Relaxed structures from a DFT study of interstitial H near the interface of amorphous Al2O3 on β-Ga2O3(-201)

They can include metastable forms and reference structures, such as a clean host or a free molecule. Learned potentials proposed many of the starting structures, and made any amorphous part.

A periodic cell (Al48Ga60HO162, net moment 1 μB), relaxed in r2SCAN:
271
Lattice="10.5862 0 0 0.3246 10.5813 0 0 0 25.3893" pbc="T T T"
Al 0.472 9.936 0.032
Ga 3.58 6.658 0.125
Ga 5.966 8.838 0.07
Ga 9.89 2.271 0.329
Ga 7.883 0.161 0.456
Ga 1.705 4.213 0.46
O 5.544 6.818 0.663
O 3.399 4.866 0.775
O 7.606 9.084 1.002
O 0.996 2.651 1.075
O 0.413 5.505 1.061
O 4.761 9.948 1.093
O 9.62 0.477 1.178
O 6.663 1.429 1.248
O 3.891 1.912 1.231
O 6.23 4.017 1.164
O 8.39 6.125 1.155
O 2.64 7.688 1.279
O 10.502 8.489 1.296
O 1.86 10.421 1.307
O 8.829 3.384 1.411
Ga 4.354 3.766 2.075
Ga 2.086 1.597 2.24
Ga 6.55 5.796 2.186
Ga 8.703 8.022 2.173
Ga 3.214 9.277 2.187
Ga 1.054 7.185 2.258
Ga 5.078 0.798 2.426
Ga 7.297 2.867 2.489
Ga 9.432 4.931 2.484
Ga 10.859 10.108 2.639
O 2.777 3.221 3.132
O 4.944 5.317 3.114
O 7.127 7.37 3.138
O 3.332 0.381 3.293
O 5.524 2.526 3.328
O 9.907 6.709 3.25
O 7.694 4.629 3.377
O 2.094 6.021 3.413
O 4.324 8.165 3.37
O 1.511 8.823 3.403
O 9.265 9.441 3.431
O 0.65 1.067 3.49
O 6.476 10.247 3.489
O 8.356 1.744 3.592
O 10.555 3.908 3.569
Ga 3.792 6.499 3.979
Ga 5.997 8.539 4.036
Ga 1.688 4.353 4.091
Ga 7.808 0.088 4.173
Ga 10.034 2.251 4.172
Ga 9.765 6.884 5.137
Ga 3.204 0.525 5.165
Ga 5.389 2.648 5.2
Ga 7.585 4.758 5.253
Ga 1.393 8.954 5.259
O 4.914 0.952 5.709
O 7.095 3.064 5.747
O 9.295 5.2 5.726
O 0.868 7.271 5.733
O 3.09 9.422 5.733
O 4.232 3.847 5.933
O 1.508 4.489 5.947
O 6.418 5.966 5.937
O 3.678 6.611 5.873
O 8.614 8.06 5.942
O 5.871 8.712 5.906
O 7.698 0.256 6.005
O 2.07 1.722 5.961
O 9.883 2.388 6.01
O 10.8 10.17 5.975
Ga 0.515 1.134 6.997
Ga 8.119 2.022 7.03
Ga 2.693 3.254 6.984
Ga 10.306 4.142 7.005
Ga 4.864 5.383 6.952
Ga 1.909 6.234 6.97
Ga 7.064 7.491 6.968
Ga 4.108 8.354 6.955
Ga 9.244 9.587 6.996
Ga 6.265 10.485 6.987
O 9.329 0.773 8.013
O 6.558 1.442 8.017
O 0.932 2.898 8.004
O 8.741 3.573 8.02
O 3.121 5.023 7.993
O 0.364 5.66 8.018
O 5.291 7.123 7.981
O 2.537 7.782 7.962
O 7.469 9.227 7.997
O 4.724 9.893 7.987
O 1.554 0.061 8.217
O 3.737 2.19 8.209
O 5.907 4.319 8.209
O 8.097 6.421 8.215
O 10.282 8.521 8.221
Ga 3.249 0.508 8.772
Ga 5.415 2.647 8.799
Ga 7.587 4.762 8.816
Ga 9.788 6.848 8.803
Ga 1.392 8.961 8.783
Ga 5.177 7.256 9.848
Ga 9.201 0.912 9.869
Ga 0.794 3.047 9.863
Ga 2.985 5.155 9.862
Ga 7.352 9.365 9.86
O 0.312 1.36 10.419
O 2.496 3.472 10.415
O 4.677 5.589 10.443
O 6.867 7.686 10.433
O 9.043 9.81 10.427
O 3.123 0.644 10.632
O 8.041 2.116 10.636
O 10.216 4.243 10.634
O 4.007 8.444 10.617
O 1.257 9.096 10.642
O 6.189 10.576 10.612
O 5.297 2.778 10.662
O 7.473 4.898 10.682
O 1.828 6.343 10.663
O 9.668 6.993 10.669
Ga 1.356 0.282 11.634
Ga 6.483 1.531 11.645
Ga 4.643 9.987 11.623
Ga 3.534 2.414 11.667
Ga 8.669 3.66 11.66
Ga 5.7 4.533 11.713
Ga 0.261 5.769 11.685
Ga 7.892 6.633 11.717
Ga 2.458 7.876 11.659
Ga 10.087 8.738 11.67
O 10.709 10.287 12.643
O 4.734 1.174 12.716
O 1.99 1.809 12.653
O 6.93 3.299 12.739
O 4.131 3.958 12.679
O 6.327 6.068 12.72
O 8.531 8.175 12.678
O 2.877 9.614 12.67
O 7.516 0.455 12.845
O 9.711 2.589 12.844
O 9.118 5.416 12.779
O 0.685 7.537 12.785
O 5.678 8.92 12.839
O 1.296 4.686 12.859
O 3.459 6.853 12.951
Ga 9.217 0.906 13.347
Ga 0.823 3.006 13.392
Ga 7.365 9.356 13.41
Ga 2.967 5.156 13.455
Ga 5.158 7.277 13.462
Al 2.787 9.739 14.435
Al 4.663 1.215 14.514
Al 6.879 3.383 14.531
Al 9.132 5.495 14.598
Al 0.556 7.646 14.593
O 4.444 10.159 14.948
O 6.289 1.764 15.006
O 8.533 3.875 15.087
O 10.767 5.979 15.119
O 1.29 0.249 15.153
O 9.078 0.991 15.189
O 0.734 2.925 15.224
O 5.658 4.53 15.209
O 2.159 8.241 15.156
O 2.875 5.057 15.267
O 8.006 6.679 15.318
O 5.325 7.378 15.313
O 7.258 9.495 15.255
O 3.521 2.312 15.356
O 9.982 8.759 15.395
Al 6.423 6.072 15.912
Al 1.852 1.723 16.007
Al 7.303 0.673 16.105
Al 4.055 3.902 16.09
Al 9.634 2.732 16.21
Al 5.555 9.058 16.159
Al 10.493 10.359 16.169
Al 1.348 5.16 16.436
Al 8.451 8.299 16.415
Al 2.334 8.313 16.955
O 5.643 0.131 17.068
O 0.099 1.377 17.127
O 7.967 2.247 17.086
O 10.463 4.181 17.18
O 8.718 10.201 17.232
O 1.5 6.786 17.345
O 6.741 8.086 17.334
O 3.94 9.052 17.261
O 2.63 4.171 17.427
O 6.912 5.253 17.393
O 2.597 1.042 17.548
O 1.028 9.453 17.456
O 5.08 3.518 17.664
O 9.298 7.197 17.699
Al 4.086 0.148 17.909
Al 6.961 3.411 18.086
Al 1.07 0.427 18.279
Al 8.192 5.953 18.355
Al 3.794 4.122 18.712
Al 0.312 7.434 18.672
Al 7.781 0.559 18.797
Al 10.2 4.111 18.908
O 8.448 4.266 18.986
Al 6.617 8.286 19.101
O 6.607 1.928 19.174
O 10.692 5.752 19.545
O 2.087 7.918 19.624
O 4.351 0.454 19.663
O 4.159 5.569 19.652
O 7.466 6.817 19.718
O 4.912 8.349 19.706
O 7.526 9.65 19.702
O 9.123 0.696 19.886
O 0.443 2.878 19.853
O 10.276 8.587 19.918
O 1.15 0.176 19.952
O 3.476 2.952 20
Al 3.594 7.186 20.091
Al 5.194 2.081 20.269
Al 1.921 3.07 20.805
Al 1.208 9.108 20.84
Al 4.39 9.722 20.782
Al 10.509 1.28 20.891
Al 9.035 9.617 20.853
O 5.802 3.737 20.972
Al 5.013 5.311 21.326
Al 0.313 5.825 21.288
Al 7.975 6.502 21.386
O 1.65 4.662 21.659
O 9.229 5.246 21.833
O 4.074 6.88 21.784
O 2.9 9.434 21.767
O 1.56 1.829 21.945
O 8.609 8.043 21.935
O 10.583 10.242 21.915
O 5.372 1.5 21.971
O 0.876 7.334 21.984
O 6.394 6.249 22.076
O 5.529 9.33 22.075
O 9.484 2.212 22.232
O 8.128 10.559 22.319
Al 6.142 0.097 22.713
Al 5.602 3.159 22.76
O 4.282 4.437 22.772
Al 5.459 7.657 22.785
Al 8.887 3.74 22.889
Al 9.253 0.645 23.211
Al 2.627 4.75 23.158
O 7.191 3.716 23.496
Al 3.087 9.421 23.55
Al 1.72 1.723 23.666
Al 0.94 7.383 23.712
Al 8.607 8.29 23.684
O 6.881 7.933 24.017
O 3.038 0.54 24.094
O 2.054 3.404 24.147
O 2.165 6.146 24.175
O 9.841 7.032 24.237
O 4.261 8.153 24.193
O 0.231 1.022 24.349
O 1.519 8.946 24.256
O 5.268 2.445 24.406
O 9.755 4.133 24.402
O 9.409 9.723 24.401
O 6.148 10.524 24.459
O 8.261 1.667 24.674
Al 4.464 1.012 25.127
Al 6.827 2.872 25.151
Al 9.593 5.641 25.3
H 6.083 6.492 25.307

A periodic cell (Al48Ga60HO162, net moment 1 μB), relaxed in r2SCAN:
271
Lattice="10.5862 0 0 0.3246 10.5813 0 0 0 25.3893" pbc="T T T"
Al 0.459 9.947 0.032
Ga 5.964 8.677 0.138
Ga 3.668 6.655 0.237
Ga 7.809 0.147 0.378
Ga 9.859 2.247 0.36
Ga 1.683 4.23 0.473
O 3.374 4.854 0.81
O 5.445 6.933 0.765
O 7.605 9.079 1.016
O 0.956 2.668 1.08
O 0.408 5.528 1.065
O 8.391 6.14 1.143
O 4.766 9.968 1.083
O 9.564 0.482 1.15
O 3.893 1.922 1.226
O 6.167 4.038 1.195
O 6.658 1.446 1.258
O 8.705 3.388 1.321
O 2.595 7.712 1.265
O 10.484 8.515 1.292
O 1.837 10.445 1.301
Ga 4.322 3.774 2.108
Ga 6.426 5.897 2.051
Ga 2.062 1.604 2.236
Ga 8.68 8.037 2.19
Ga 3.201 9.283 2.173
Ga 1.033 7.203 2.255
Ga 5.046 0.795 2.442
Ga 9.352 4.967 2.472
Ga 7.253 2.908 2.562
Ga 10.828 10.119 2.63
O 2.735 3.221 3.138
O 4.917 5.32 3.139
O 7.107 7.37 3.142
O 9.883 6.73 3.248
O 3.303 0.39 3.292
O 5.491 2.522 3.349
O 7.658 4.647 3.366
O 2.065 6.036 3.415
O 4.283 8.189 3.4
O 1.484 8.843 3.4
O 9.248 9.456 3.442
O 0.615 1.081 3.475
O 10.501 3.922 3.522
O 6.453 10.253 3.495
O 8.337 1.758 3.589
Ga 3.767 6.507 3.984
Ga 5.976 8.537 4.032
Ga 1.635 4.369 4.072
Ga 7.785 0.099 4.171
Ga 10.012 2.268 4.172
Ga 9.745 6.894 5.136
Ga 3.183 0.527 5.166
Ga 5.367 2.651 5.223
Ga 7.556 4.779 5.233
Ga 1.372 8.963 5.253
O 4.891 0.953 5.715
O 7.077 3.08 5.742
O 9.27 5.208 5.718
O 0.847 7.282 5.734
O 3.064 9.431 5.745
O 4.21 3.854 5.94
O 1.477 4.493 5.933
O 6.396 5.975 5.944
O 3.654 6.616 5.879
O 8.595 8.068 5.944
O 5.852 8.718 5.908
O 7.679 0.267 6.004
O 2.048 1.726 5.959
O 9.865 2.399 6.008
O 10.782 10.178 5.976
Ga 0.498 1.14 6.995
Ga 8.1 2.033 7.028
Ga 2.669 3.26 6.979
Ga 10.284 4.152 7
Ga 4.843 5.39 6.953
Ga 1.89 6.242 6.966
Ga 7.046 7.497 6.967
Ga 4.09 8.359 6.957
Ga 9.227 9.594 6.993
Ga 6.247 10.486 6.988
O 9.313 0.781 8.012
O 6.538 1.45 8.013
O 0.915 2.905 8.002
O 8.725 3.579 8.02
O 3.098 5.026 7.991
O 0.345 5.666 8.013
O 5.274 7.128 7.984
O 2.52 7.785 7.967
O 7.455 9.233 7.998
O 4.709 9.895 7.992
O 1.536 0.07 8.223
O 3.716 2.197 8.21
O 5.887 4.325 8.213
O 8.079 6.429 8.218
O 10.264 8.529 8.225
Ga 3.233 0.513 8.77
Ga 5.396 2.652 8.798
Ga 7.57 4.768 8.813
Ga 9.772 6.854 8.801
Ga 1.376 8.966 8.781
Ga 5.172 7.252 9.849
Ga 9.196 0.909 9.867
Ga 0.789 3.044 9.86
Ga 2.979 5.151 9.86
Ga 7.348 9.361 9.86
O 0.305 1.359 10.425
O 2.489 3.47 10.421
O 4.67 5.586 10.448
O 6.861 7.684 10.44
O 9.037 9.809 10.433
O 3.119 0.642 10.634
O 8.039 2.112 10.641
O 10.214 4.239 10.638
O 4.004 8.44 10.621
O 1.252 9.093 10.643
O 6.187 10.571 10.618
O 5.292 2.775 10.664
O 7.468 4.895 10.684
O 1.825 6.338 10.668
O 9.662 6.989 10.671
Ga 1.353 0.278 11.633
Ga 6.481 1.527 11.643
Ga 4.64 9.982 11.62
Ga 3.531 2.409 11.669
Ga 8.667 3.656 11.658
Ga 5.698 4.528 11.713
Ga 0.259 5.763 11.684
Ga 7.891 6.628 11.718
Ga 2.456 7.87 11.658
Ga 10.085 8.733 11.67
O 10.709 10.281 12.648
O 4.735 1.17 12.72
O 1.99 1.801 12.66
O 6.93 3.294 12.743
O 4.132 3.95 12.685
O 6.327 6.06 12.725
O 8.532 8.168 12.682
O 2.878 9.609 12.669
O 9.117 5.408 12.786
O 0.685 7.53 12.786
O 5.674 8.915 12.843
O 7.513 0.454 12.851
O 9.708 2.587 12.851
O 1.293 4.682 12.865
O 3.457 6.848 12.956
Ga 9.217 0.902 13.345
Ga 0.823 3 13.392
Ga 7.364 9.351 13.403
Ga 2.966 5.15 13.454
Ga 5.158 7.269 13.462
Al 2.796 9.728 14.432
Al 4.672 1.208 14.515
Al 6.886 3.375 14.53
Al 9.142 5.48 14.602
Al 0.566 7.632 14.589
O 6.299 1.757 15.017
O 4.452 10.152 14.953
O 8.538 3.861 15.103
O 0.191 5.967 15.125
O 1.298 0.231 15.16
O 9.088 0.983 15.191
O 0.743 2.908 15.227
O 5.668 4.521 15.217
O 2.171 8.227 15.151
O 2.882 5.044 15.269
O 8.02 6.665 15.329
O 5.336 7.367 15.315
O 7.268 9.484 15.251
O 3.53 2.302 15.362
O 9.996 8.743 15.397
Al 6.434 6.062 15.916
Al 1.863 1.707 16.008
Al 7.317 0.652 16.098
Al 4.066 3.892 16.09
Al 9.652 2.715 16.214
Al 5.569 9.046 16.155
Al 10.505 10.344 16.167
Al 1.363 5.149 16.438
Al 8.467 8.286 16.413
Al 2.354 8.297 16.945
O 5.661 0.113 17.072
O 0.116 1.358 17.131
O 7.99 2.216 17.114
O 10.482 4.166 17.187
O 8.741 10.184 17.221
O 1.519 6.776 17.345
O 6.761 8.071 17.333
O 3.957 9.035 17.258
O 2.652 4.167 17.436
O 6.921 5.241 17.402
O 2.613 1.023 17.547
O 1.043 9.426 17.466
O 5.099 3.496 17.668
O 9.309 7.191 17.714
Al 4.101 0.127 17.907
Al 6.978 3.4 18.089
Al 1.089 0.404 18.28
Al 8.196 5.95 18.363
Al 3.817 4.103 18.716
Al 0.337 7.436 18.664
Al 7.822 0.574 18.776
Al 10.225 4.113 18.915
O 8.468 4.268 18.998
Al 6.645 8.299 19.094
O 6.631 1.924 19.189
O 10.731 5.754 19.543
O 2.132 7.891 19.645
O 4.375 0.436 19.66
O 4.205 5.54 19.667
O 7.457 6.811 19.734
O 4.944 8.349 19.694
O 7.57 9.656 19.682
O 9.173 0.7 19.859
O 0.477 2.885 19.864
O 10.317 8.582 19.924
O 1.194 0.164 19.955
O 3.502 2.938 20.011
Al 3.651 7.17 20.093
Al 5.208 2.039 20.267
Al 1.951 3.077 20.823
Al 9.071 9.632 20.838
Al 4.433 9.707 20.795
Al 10.557 1.272 20.877
Al 1.253 9.092 20.854
O 5.817 3.683 21.019
Al 5.048 5.276 21.341
Al 0.38 5.86 21.277
Al 8.02 6.522 21.381
O 1.689 4.674 21.674
O 9.287 5.27 21.818
O 4.184 6.859 21.777
O 2.944 9.429 21.778
O 8.639 8.061 21.924
O 10.609 10.255 21.908
O 5.351 1.438 21.982
O 1.585 1.834 21.96
O 0.93 7.358 21.999
O 5.595 9.293 22.058
O 9.514 2.227 22.208
O 6.483 6.143 22.171
O 7.83 0.017 22.279
Al 6.179 0.053 22.737
Al 5.526 3.069 22.76
O 4.295 4.408 22.792
Al 5.507 7.647 22.844
Al 9.034 3.767 22.855
Al 9.273 0.66 23.193
Al 2.645 4.759 23.196
H 6.96 4.843 23.261
O 7.216 3.896 23.434
Al 3.118 9.431 23.569
Al 1.743 1.722 23.688
Al 0.998 7.395 23.735
Al 8.636 8.297 23.68
O 6.931 7.953 23.998
O 3.085 0.557 24.1
O 2.061 3.407 24.164
O 2.211 6.159 24.196
O 9.882 7.065 24.229
O 4.288 8.183 24.174
O 0.228 1.039 24.344
O 1.53 8.982 24.253
O 5.379 2.428 24.419
O 9.779 4.195 24.385
O 9.396 9.756 24.383
O 6.234 10.503 24.494
O 8.237 1.739 24.618
Al 4.521 0.969 25.165
Al 6.858 2.851 25.331
Al 9.61 5.69 25.303

A periodic cell (Al48Ga60HO162, net moment 1 μB), relaxed in r2SCAN:
271
Lattice="10.5862 0 0 0.3246 10.5813 0 0 0 25.3893" pbc="T T T"
Al 0.464 9.933 0.03
Ga 5.978 8.693 0.135
Ga 3.726 6.626 0.193
Ga 7.837 0.146 0.425
Ga 9.883 2.251 0.355
Ga 1.681 4.239 0.441
O 3.354 4.848 0.877
O 5.465 6.983 0.855
O 7.617 9.079 1.045
O 0.99 2.668 1.09
O 0.39 5.513 1.083
O 4.772 9.959 1.107
O 9.6 0.466 1.182
O 3.887 1.911 1.246
O 6.208 4.022 1.167
O 8.389 6.136 1.173
O 6.658 1.435 1.267
O 2.638 7.668 1.267
O 10.501 8.487 1.31
O 1.858 10.421 1.313
O 8.818 3.386 1.412
Ga 6.475 5.882 2.049
Ga 4.343 3.755 2.109
Ga 2.087 1.595 2.235
Ga 1.062 7.176 2.234
Ga 8.703 8.021 2.192
Ga 3.226 9.257 2.156
Ga 5.074 0.788 2.426
Ga 7.279 2.896 2.488
Ga 9.397 4.945 2.483
Ga 10.858 10.103 2.63
O 4.954 5.301 3.149
O 2.774 3.192 3.189
O 7.143 7.359 3.182
O 3.325 0.377 3.3
O 5.514 2.521 3.341
O 9.908 6.713 3.262
O 7.677 4.636 3.364
O 2.083 6.024 3.434
O 4.297 8.185 3.425
O 1.506 8.821 3.404
O 0.639 1.068 3.491
O 9.274 9.443 3.46
O 6.467 10.252 3.513
O 8.337 1.76 3.6
O 10.533 3.922 3.574
Ga 3.794 6.492 3.962
Ga 5.997 8.532 4.023
Ga 1.67 4.352 4.078
Ga 7.807 0.096 4.159
Ga 10.021 2.257 4.154
Ga 9.763 6.884 5.133
Ga 3.2 0.522 5.156
Ga 5.386 2.647 5.201
Ga 7.569 4.769 5.215
Ga 1.392 8.952 5.246
O 4.903 0.957 5.72
O 9.275 5.207 5.73
O 0.859 7.278 5.744
O 7.085 3.081 5.753
O 3.076 9.432 5.755
O 4.232 3.842 5.946
O 1.502 4.487 5.942
O 3.675 6.605 5.87
O 5.871 8.71 5.905
O 7.697 0.258 5.999
O 2.07 1.716 5.969
O 9.881 2.388 6.001
O 6.417 5.963 5.95
O 8.617 8.056 5.952
O 10.803 10.165 5.982
Ga 4.861 5.383 6.949
Ga 4.108 8.351 6.945
Ga 0.513 1.133 6.989
Ga 8.116 2.026 7.015
Ga 2.688 3.252 6.981
Ga 10.299 4.143 6.99
Ga 1.909 6.233 6.96
Ga 7.062 7.489 6.964
Ga 9.243 9.588 6.99
Ga 6.264 10.481 6.976
O 9.326 0.776 8.007
O 6.556 1.443 8.008
O 0.927 2.9 7.998
O 8.741 3.571 8.016
O 3.115 5.023 7.99
O 0.359 5.659 8.009
O 5.287 7.124 7.979
O 2.537 7.778 7.962
O 7.469 9.229 7.994
O 4.726 9.889 7.985
O 1.551 0.064 8.22
O 3.733 2.19 8.211
O 5.902 4.32 8.213
O 8.094 6.423 8.218
O 10.28 8.523 8.222
Ga 3.249 0.505 8.765
Ga 5.414 2.645 8.793
Ga 7.586 4.76 8.806
Ga 9.788 6.847 8.795
Ga 1.392 8.959 8.775
Ga 5.177 7.255 9.845
Ga 9.202 0.912 9.863
Ga 0.794 3.046 9.856
Ga 2.986 5.154 9.859
Ga 7.354 9.365 9.856
O 0.313 1.359 10.41
O 2.496 3.471 10.406
O 4.678 5.588 10.436
O 6.868 7.686 10.425
O 9.044 9.809 10.417
O 3.127 0.64 10.625
O 8.042 2.116 10.629
O 10.219 4.242 10.627
O 4.009 8.443 10.613
O 1.261 9.093 10.634
O 6.19 10.576 10.607
O 5.3 2.775 10.655
O 7.476 4.895 10.673
O 1.83 6.343 10.658
O 9.672 6.992 10.661
Ga 1.358 0.281 11.628
Ga 6.486 1.53 11.644
Ga 4.646 9.986 11.622
Ga 3.537 2.413 11.661
Ga 8.671 3.659 11.656
Ga 5.703 4.531 11.708
Ga 0.263 5.767 11.683
Ga 7.895 6.633 11.71
Ga 2.46 7.875 11.659
Ga 10.089 8.737 11.665
O 1.991 1.81 12.641
O 10.711 10.287 12.631
O 4.736 1.173 12.711
O 6.934 3.298 12.734
O 4.133 3.958 12.668
O 6.328 6.069 12.707
O 8.532 8.176 12.667
O 2.88 9.612 12.665
O 7.522 0.45 12.836
O 9.717 2.584 12.834
O 9.121 5.416 12.771
O 0.689 7.537 12.781
O 5.685 8.915 12.831
O 1.302 4.683 12.851
O 3.465 6.849 12.946
Ga 9.222 0.904 13.348
Ga 0.826 3.004 13.392
Ga 7.369 9.354 13.414
Ga 2.97 5.154 13.456
Ga 5.163 7.274 13.463
Al 2.793 9.735 14.435
Al 4.669 1.212 14.515
Al 6.887 3.381 14.532
Al 9.139 5.495 14.595
Al 0.563 7.644 14.596
O 4.451 10.154 14.94
O 6.297 1.761 14.997
O 1.297 0.25 15.145
O 8.544 3.874 15.075
O 0.189 5.975 15.113
O 9.086 0.986 15.186
O 0.741 2.922 15.221
O 5.667 4.531 15.207
O 2.166 8.238 15.156
O 2.882 5.052 15.265
O 8.014 6.679 15.314
O 5.334 7.375 15.311
O 7.265 9.493 15.255
O 3.527 2.31 15.354
O 9.988 8.757 15.396
Al 6.433 6.072 15.918
Al 1.858 1.719 16.01
Al 7.307 0.675 16.112
Al 4.064 3.899 16.095
Al 9.641 2.734 16.211
Al 5.562 9.056 16.163
Al 10.501 10.357 16.172
Al 1.357 5.157 16.443
Al 8.46 8.296 16.424
Al 2.341 8.31 16.961
O 5.644 0.131 17.061
O 0.109 1.377 17.124
O 7.972 2.255 17.068
O 10.475 4.178 17.185
O 8.723 10.202 17.234
O 1.505 6.783 17.344
O 6.747 8.081 17.337
O 3.949 9.048 17.258
O 2.645 4.17 17.429
O 6.928 5.248 17.393
O 2.606 1.037 17.549
O 1.039 9.457 17.453
O 5.092 3.513 17.663
O 9.309 7.191 17.702
Al 4.092 0.14 17.917
Al 6.971 3.402 18.087
Al 1.077 0.428 18.287
Al 8.208 5.942 18.363
Al 3.807 4.11 18.721
Al 0.325 7.421 18.688
Al 7.79 0.538 18.814
Al 10.213 4.101 18.917
O 8.459 4.252 18.986
Al 6.623 8.268 19.112
O 6.618 1.913 19.17
O 10.7 5.743 19.554
O 2.097 7.9 19.629
O 4.364 0.435 19.669
O 4.174 5.556 19.661
O 7.478 6.803 19.723
O 4.918 8.331 19.715
O 7.539 9.632 19.705
O 9.138 0.687 19.89
O 0.46 2.868 19.857
O 10.293 8.582 19.923
O 1.163 0.169 19.957
O 3.485 2.933 20.002
Al 3.601 7.169 20.117
Al 5.208 2.054 20.279
Al 1.935 3.059 20.817
Al 4.411 9.704 20.8
Al 10.522 1.271 20.903
Al 1.225 9.099 20.854
Al 9.05 9.604 20.867
O 5.805 3.711 20.981
Al 5.034 5.298 21.332
Al 0.324 5.82 21.302
Al 7.985 6.496 21.397
O 1.663 4.654 21.663
O 9.239 5.237 21.839
O 4.079 6.848 21.807
O 2.912 9.422 21.773
O 8.636 8.034 21.93
O 10.596 10.238 21.922
O 5.394 1.463 21.979
O 1.571 1.82 21.958
O 0.896 7.324 22.002
O 6.404 6.235 22.077
O 5.547 9.303 22.084
O 9.495 2.209 22.24
O 8.142 10.55 22.321
Al 6.158 0.056 22.75
Al 5.62 3.116 22.765
O 4.283 4.396 22.768
Al 5.473 7.634 22.843
Al 8.895 3.736 22.902
Al 9.26 0.644 23.219
Al 2.626 4.759 23.172
O 7.195 3.7 23.496
Al 3.096 9.412 23.564
Al 1.738 1.715 23.682
Al 0.961 7.367 23.737
Al 8.617 8.289 23.681
O 6.911 7.953 24.005
O 3.056 0.531 24.108
O 2.068 3.399 24.156
O 2.135 6.104 24.223
O 9.85 7.039 24.246
O 4.27 8.184 24.197
H 4.739 5.56 24.3
O 1.518 8.948 24.261
O 0.238 1.023 24.362
O 5.275 2.417 24.414
O 9.757 4.147 24.412
O 9.409 9.726 24.407
O 6.205 10.498 24.507
O 8.264 1.671 24.684
Al 4.491 0.968 25.153
Al 6.824 2.877 25.16
Al 9.578 5.656 25.304
